Relaxed structures from a DFT study of a vacancy of Zn next to interstitial H in InGaZnO4 (P2/m)

They can include metastable forms and reference structures, such as a clean host or a free molecule. Learned potentials proposed many of the starting structures, and made any amorphous part.

A periodic cell (Ga24HIn24O96Zn23, charge -1), relaxed in HSE06:
168
Lattice="-9.4983 3.2922 -8.6329 -2.0037 -9.8765 8.6329 -7.7547 6.5843 8.6329" pbc="T T T"
O -11.451 4.955 -5.445
O -8.596 3.305 -5.327
In -10.511 -0.003 -4.491
In -7.632 1.636 -4.359
In -10.508 3.283 -4.35
O -6.658 0.001 -3.327
O -12.399 3.295 -3.315
O -9.559 -1.628 -3.233
O -9.559 1.628 -3.237
Zn -12.433 0 -1.376
Ga -9.555 -1.637 -1.299
Zn -6.703 0.007 -1.341
Ga -9.554 1.639 -1.308
Zn -12.434 3.285 -1.331
Zn -6.698 3.282 -1.332
Ga -9.553 4.93 -1.252
Zn -12.449 6.583 -1.313
Ga -3.802 1.635 -1.238
Ga -15.308 8.213 -1.238
O -10.457 -3.279 -1.059
O -10.451 3.279 -1.051
O -10.46 0.005 -1.036
O -4.738 0.004 -1.043
O -7.724 -1.633 -0.936
O -13.449 1.637 -0.931
O -7.729 1.646 -0.932
O -13.444 4.921 -0.923
O -9.546 -4.928 0.921
O -9.549 -1.645 0.944
O -3.791 1.641 0.928
O -15.279 4.911 0.95
O -9.547 4.931 0.949
O -15.287 8.257 0.946
O -12.54 -3.287 1.038
O -6.81 -3.282 1.043
O -3.839 -1.651 0.953
O -9.548 1.647 0.972
O -12.542 6.586 1.041
Ga -1.955 -1.663 1.119
O -12.54 -0.002 1.056
O -6.813 0.013 1.073
O -1.026 0.017 1.059
O -12.521 3.284 1.061
O -6.797 3.284 1.065
Ga -7.707 -4.932 1.243
Ga -13.447 -1.643 1.241
Ga -13.443 1.643 1.246
Ga -13.446 4.932 1.241
Zn -16.357 6.583 1.164
Zn -10.564 -6.578 1.315
Zn -10.562 -3.286 1.321
Zn -4.829 -3.292 1.331
Ga -7.716 -1.639 1.251
Zn -10.562 -0.003 1.313
Zn -4.822 -0.003 1.323
Ga -7.719 1.65 1.273
Zn -10.553 3.285 1.354
O -7.706 -4.935 3.192
O -13.452 -1.647 3.192
O -7.704 -1.643 3.204
O -1.981 -1.601 3.16
O -13.445 1.65 3.195
O -7.721 1.679 3.241
O -13.428 4.932 3.191
O -7.723 4.901 3.232
O -13.441 8.234 3.188
O -10.606 -3.297 3.315
O -4.873 -3.295 3.321
O -10.611 -0.016 3.315
O -4.868 0.012 3.315
O -16.352 3.279 3.306
O -4.835 3.294 3.302
O -16.322 6.582 3.251
O -10.609 6.596 3.311
O -10.559 3.293 3.364
In -6.756 -6.585 4.318
In -9.631 -4.945 4.317
In -3.868 -4.941 4.29
In -12.505 -3.296 4.322
In -6.753 -3.294 4.327
In -9.63 -1.657 4.322
In -15.373 -1.642 4.316
In -3.868 -1.644 4.286
In -12.508 -0.004 4.32
In -6.751 -0.002 4.338
In -9.648 1.61 4.34
In -3.869 1.644 4.316
In -15.381 1.652 4.316
In -12.502 3.294 4.336
In -6.711 3.291 4.333
In -15.385 4.946 4.277
In -9.649 4.97 4.343
In -12.511 6.59 4.317
O -8.658 -6.597 5.315
O -2.905 -6.588 5.322
O -14.404 -3.289 5.327
O -8.655 -3.303 5.327
O -2.878 -3.293 5.279
O -14.407 0.006 5.317
O -8.655 -0.009 5.329
O -14.412 3.305 5.313
O -5.809 -8.233 5.449
O -11.56 -4.946 5.439
O -5.805 -4.945 5.445
O -11.556 -1.653 5.446
O -5.797 -1.651 5.444
O -11.557 1.64 5.439
O -5.794 1.648 5.437
O -17.31 1.653 5.433
O -8.644 3.29 5.408
O -11.558 4.948 5.442
H -8.622 3.289 6.381
Zn -2.945 -6.586 7.306
Zn -8.698 -3.3 7.316
Zn -14.446 0.006 7.313
Zn -8.698 0.035 7.331
Zn -14.45 3.304 7.305
Zn -8.7 6.543 7.326
Ga -5.803 -4.94 7.386
Ga -11.552 -1.643 7.397
Ga -5.798 -1.643 7.39
Ga -17.31 1.648 7.381
Ga -11.544 1.65 7.403
Ga -5.804 1.664 7.399
Ga -11.55 4.935 7.404
O -6.721 -6.587 7.598
O -12.461 -3.301 7.594
O -6.716 -3.294 7.592
O -18.209 0.001 7.569
O -12.476 -0.006 7.581
O -6.703 0 7.577
O -12.48 3.292 7.564
O -6.638 3.291 7.619
O -3.963 -8.226 7.701
O -9.717 -4.95 7.708
O -3.958 -4.928 7.696
O -9.708 -1.66 7.708
O -15.455 -1.636 7.702
O -15.467 1.655 7.694
O -9.75 1.592 7.756
O -9.756 4.989 7.756
O -5.791 -4.94 9.559
O -5.785 -1.655 9.559
O -11.547 -1.646 9.562
O -11.59 1.653 9.584
O -8.802 -3.315 9.7
O -14.55 0.01 9.68
O -8.78 -0.025 9.694
Ga -9.707 1.658 9.753
Ga -3.948 -8.233 9.867
Zn -6.81 -6.589 9.944
Ga -9.714 -4.952 9.901
Ga -15.458 -1.641 9.87
Ga -9.702 -1.65 9.877
Zn -6.814 -0.006 9.95
O -8.818 3.29 9.862
Zn -12.568 -3.289 9.952
Zn -6.814 -3.294 9.954
Zn -12.569 0.004 9.957
O -9.714 -1.668 11.827
O -9.735 1.596 11.794
O -6.859 -3.293 11.942
O -12.619 -0.009 11.949
In -8.765 0.006 12.922
In -8.757 -3.291 12.959
In -11.635 -1.641 12.959
O -10.659 -3.292 13.959
O -7.801 -4.936 14.062

A periodic cell (Ga24HIn24O96Zn23, charge -1), relaxed in DD-r2SCAN (24.7% exact exchange):
168
Lattice="-9.4467 3.2725 -8.5453 -1.9887 -9.8174 8.5453 -7.7065 6.545 8.5453" pbc="T T T"
O -11.386 4.925 -5.383
O -8.548 3.286 -5.267
In -10.45 -0.002 -4.438
In -7.589 1.628 -4.304
In -10.448 3.265 -4.294
O -6.619 0.002 -3.28
O -12.329 3.276 -3.269
O -9.506 -1.616 -3.188
O -9.506 1.617 -3.191
Ga -9.502 -1.626 -1.269
Zn -12.359 0 -1.345
Zn -6.66 0.007 -1.309
Ga -9.501 1.63 -1.274
Zn -12.361 3.266 -1.3
Zn -6.656 3.263 -1.3
Zn -12.376 6.545 -1.283
Ga -3.781 1.625 -1.211
Ga -9.499 4.902 -1.222
Ga -15.223 8.166 -1.211
O -10.396 -3.259 -1.036
O -10.4 0.005 -1.012
O -4.707 0.002 -1.02
O -10.391 3.26 -1.028
O -7.68 -1.622 -0.917
O -13.373 1.627 -0.914
O -7.684 1.637 -0.914
O -13.37 4.893 -0.906
O -9.488 -4.898 0.922
O -9.491 -1.635 0.942
O -3.767 1.632 0.929
O -15.189 4.883 0.95
O -9.489 4.902 0.946
O -15.196 8.207 0.946
O -12.467 -3.267 1.032
O -6.769 -3.262 1.037
O -3.81 -1.641 0.951
O -12.467 -0.002 1.05
O -9.49 1.638 0.966
O -12.468 6.547 1.035
Ga -1.939 -1.654 1.117
O -6.772 0.014 1.066
O -1.02 0.016 1.052
O -12.448 3.265 1.053
O -6.756 3.266 1.057
Ga -7.659 -4.902 1.232
Ga -13.367 -1.633 1.231
Ga -7.667 -1.628 1.239
Ga -13.363 1.633 1.235
Ga -13.366 4.904 1.23
Zn -16.263 6.544 1.16
Zn -10.504 -6.539 1.302
Zn -10.502 -3.266 1.308
Zn -4.8 -3.272 1.315
Zn -10.502 -0.002 1.301
Zn -4.794 -0.002 1.308
Ga -7.671 1.641 1.262
Zn -10.493 3.266 1.341
O -1.967 -1.588 3.133
O -7.658 -4.906 3.166
O -13.372 -1.638 3.165
O -7.657 -1.633 3.176
O -13.365 1.641 3.168
O -7.675 1.67 3.214
O -13.348 4.903 3.164
O -7.677 4.871 3.206
O -16.223 6.544 3.223
O -13.36 8.185 3.161
O -10.543 -3.276 3.286
O -4.842 -3.275 3.29
O -10.547 -0.014 3.286
O -4.838 0.012 3.286
O -16.256 3.26 3.277
O -10.496 3.273 3.334
O -4.809 3.275 3.276
O -10.545 6.555 3.283
In -15.293 4.917 4.242
In -6.715 -6.546 4.283
In -9.573 -4.915 4.283
In -3.844 -4.912 4.255
In -12.43 -3.275 4.287
In -6.712 -3.274 4.29
In -15.282 -1.632 4.281
In -9.572 -1.646 4.286
In -3.844 -1.634 4.251
In -12.434 -0.004 4.284
In -6.71 -0.002 4.3
In -15.29 1.642 4.281
In -9.589 1.603 4.308
In -3.845 1.635 4.281
In -12.428 3.275 4.299
In -6.674 3.271 4.305
In -9.59 4.939 4.312
In -12.436 6.55 4.282
O -2.857 -3.273 5.236
O -8.605 -6.557 5.275
O -2.886 -6.548 5.28
O -14.319 -3.269 5.285
O -8.602 -3.282 5.284
O -14.321 0.006 5.275
O -8.602 -0.01 5.287
O -14.327 3.286 5.271
O -5.773 -8.183 5.405
O -11.491 -4.916 5.396
O -5.769 -4.914 5.4
O -11.487 -1.642 5.402
O -5.761 -1.641 5.4
O -17.208 1.644 5.389
O -11.49 1.631 5.395
O -5.759 1.636 5.393
O -8.596 3.271 5.372
O -11.49 4.918 5.398
H -8.585 3.269 6.342
Zn -2.922 -6.547 7.249
Zn -14.361 3.285 7.248
Ga -5.767 -4.911 7.326
Zn -8.643 -3.279 7.258
Ga -11.483 -1.632 7.336
Ga -5.763 -1.634 7.329
Zn -14.356 0.007 7.255
Zn -8.641 0.036 7.272
Ga -17.208 1.639 7.321
Ga -11.473 1.643 7.342
Ga -5.771 1.653 7.338
Ga -11.478 4.903 7.343
Zn -8.643 6.503 7.268
O -6.677 -6.548 7.531
O -12.385 -3.279 7.529
O -6.673 -3.274 7.527
O -18.099 0.003 7.507
O -12.398 -0.004 7.516
O -6.66 -0.002 7.513
O -12.404 3.272 7.502
O -6.599 3.272 7.55
O -3.937 -8.179 7.63
O -9.659 -4.919 7.639
O -3.933 -4.898 7.626
O -15.366 -1.625 7.631
O -9.649 -1.648 7.637
O -15.375 1.645 7.624
O -9.686 1.591 7.678
O -9.692 4.951 7.679
O -5.752 -4.911 9.472
O -11.474 -1.636 9.474
O -5.746 -1.645 9.472
O -11.513 1.643 9.494
O -8.748 -3.294 9.607
O -14.461 0.01 9.586
O -8.726 -0.023 9.598
Ga -9.643 1.65 9.663
Ga -3.919 -8.185 9.771
Zn -6.769 -6.549 9.847
Ga -9.652 -4.922 9.805
Ga -15.363 -1.63 9.773
Ga -9.64 -1.639 9.779
Zn -6.772 -0.005 9.849
O -8.761 3.271 9.775
Zn -12.492 -3.269 9.853
Zn -6.772 -3.274 9.853
Zn -12.492 0.004 9.856
O -9.651 -1.656 11.713
O -9.673 1.584 11.68
O -6.814 -3.273 11.826
O -12.54 -0.009 11.832
In -8.701 -3.271 12.835
In -11.562 -1.631 12.835
In -8.708 0.006 12.802
O -10.59 -3.271 13.83
O -7.751 -4.904 13.932

A periodic cell (Ga24HIn24O96Zn23, charge -1), relaxed in r2SCAN:
168
Lattice="-9.5138 3.2959 -8.5977 -2.0024 -9.8877 8.5977 -7.7605 6.5918 8.5977" pbc="T T T"
O -11.466 4.96 -5.42
O -8.609 3.308 -5.306
In -10.523 -0.002 -4.466
In -7.643 1.639 -4.328
In -10.521 3.288 -4.317
O -6.666 0.002 -3.292
O -12.417 3.3 -3.281
O -9.573 -1.626 -3.204
O -9.573 1.628 -3.206
Zn -12.447 0.001 -1.35
Ga -9.57 -1.638 -1.27
Zn -6.707 0.008 -1.313
Ga -9.569 1.641 -1.275
Zn -12.449 3.291 -1.304
Zn -6.704 3.287 -1.305
Zn -12.464 6.592 -1.289
Ga -3.809 1.637 -1.215
Ga -9.568 4.937 -1.225
Ga -15.333 8.221 -1.214
O -10.475 -3.284 -1.037
O -10.48 0.005 -1.012
O -4.745 0.002 -1.02
O -10.471 3.284 -1.03
O -7.73 -1.634 -0.92
O -13.465 1.64 -0.917
O -7.734 1.649 -0.917
O -13.462 4.929 -0.909
O -9.558 -4.934 0.925
O -9.561 -1.647 0.941
O -3.796 1.643 0.933
O -9.56 4.937 0.949
O -15.307 8.264 0.948
O -12.55 -3.291 1.032
O -6.81 -3.285 1.038
O -3.839 -1.653 0.954
O -9.561 1.65 0.964
O -15.3 4.92 0.952
O -12.551 6.594 1.037
Ga -1.951 -1.667 1.125
O -12.549 -0.002 1.051
O -6.814 0.014 1.067
O -1.022 0.015 1.052
O -12.53 3.288 1.054
O -6.798 3.289 1.059
Ga -7.712 -4.938 1.235
Ga -13.46 -1.645 1.234
Ga -7.72 -1.64 1.242
Ga -13.456 1.645 1.238
Ga -13.459 4.939 1.234
Zn -16.378 6.591 1.168
Zn -10.577 -6.587 1.307
Zn -10.575 -3.29 1.312
Zn -4.833 -3.296 1.32
Zn -10.576 -0.002 1.305
Zn -4.827 -0.003 1.313
Ga -7.725 1.653 1.264
Zn -10.567 3.289 1.347
O -1.983 -1.597 3.149
O -7.713 -4.941 3.181
O -13.466 -1.65 3.18
O -7.712 -1.645 3.191
O -13.46 1.653 3.184
O -7.731 1.682 3.229
O -13.443 4.938 3.18
O -7.732 4.906 3.222
O -16.335 6.591 3.236
O -13.456 8.244 3.177
O -10.617 -3.3 3.298
O -4.875 -3.298 3.303
O -10.62 -0.014 3.298
O -4.872 0.012 3.298
O -16.371 3.284 3.291
O -10.569 3.297 3.347
O -4.841 3.299 3.288
O -10.619 6.602 3.296
In -6.762 -6.592 4.308
In -9.64 -4.95 4.308
In -3.872 -4.947 4.284
In -12.517 -3.299 4.313
In -6.76 -3.297 4.316
In -9.639 -1.658 4.312
In -15.39 -1.644 4.307
In -3.872 -1.645 4.28
In -12.521 -0.004 4.309
In -6.758 -0.001 4.325
In -9.656 1.614 4.336
In -3.872 1.646 4.306
In -15.398 1.654 4.307
In -12.515 3.298 4.325
In -6.721 3.295 4.329
In -15.401 4.952 4.271
In -9.658 4.975 4.339
In -12.524 6.597 4.308
O -8.665 -6.603 5.314
O -2.907 -6.595 5.321
O -14.419 -3.292 5.324
O -8.663 -3.306 5.323
O -2.877 -3.296 5.275
O -14.422 0.006 5.314
O -8.663 -0.011 5.327
O -14.428 3.309 5.31
O -5.813 -8.241 5.441
O -11.57 -4.95 5.433
O -5.809 -4.949 5.437
O -11.567 -1.653 5.437
O -5.801 -1.652 5.436
O -11.57 1.642 5.431
O -5.799 1.648 5.429
O -17.328 1.654 5.426
O -8.655 3.294 5.407
O -11.571 4.954 5.435
H -8.638 3.293 6.385
Zn -2.944 -6.594 7.298
Zn -8.705 -3.302 7.306
Zn -14.458 0.006 7.302
Zn -8.705 0.038 7.321
Zn -14.461 3.308 7.295
Zn -8.707 6.547 7.317
Ga -5.809 -4.945 7.375
Ga -11.565 -1.644 7.385
Ga -5.806 -1.644 7.378
Ga -17.33 1.649 7.369
Ga -11.552 1.654 7.392
Ga -5.814 1.668 7.387
Ga -11.558 4.939 7.393
O -6.73 -6.594 7.584
O -12.478 -3.302 7.58
O -6.726 -3.296 7.579
O -18.234 0.001 7.557
O -12.49 -0.004 7.568
O -6.714 0.001 7.563
O -12.495 3.296 7.552
O -6.662 3.296 7.599
O -3.962 -8.238 7.68
O -9.723 -4.954 7.689
O -3.958 -4.932 7.675
O -9.714 -1.659 7.686
O -15.472 -1.638 7.68
O -9.748 1.611 7.724
O -15.48 1.656 7.674
O -9.754 4.978 7.724
O -5.795 -4.945 9.527
O -5.79 -1.655 9.527
O -11.558 -1.647 9.531
O -11.596 1.655 9.549
O -14.557 0.01 9.639
O -8.804 -3.317 9.661
O -8.782 -0.022 9.651
Ga -9.709 1.663 9.724
Ga -3.945 -8.244 9.827
Ga -9.706 -1.65 9.836
Ga -15.47 -1.642 9.829
O -8.818 3.294 9.841
Zn -6.815 -6.596 9.903
Ga -9.719 -4.957 9.86
Zn -12.58 -3.292 9.91
Zn -6.819 -3.297 9.91
Zn -12.579 0.004 9.913
Zn -6.819 -0.004 9.906
O -9.743 1.594 11.748
O -9.719 -1.667 11.782
O -6.861 -3.296 11.891
O -12.628 -0.009 11.897
In -8.762 -3.295 12.913
In -11.643 -1.642 12.914
In -8.769 0.006 12.883
O -10.664 -3.293 13.922
O -7.805 -4.94 14.021
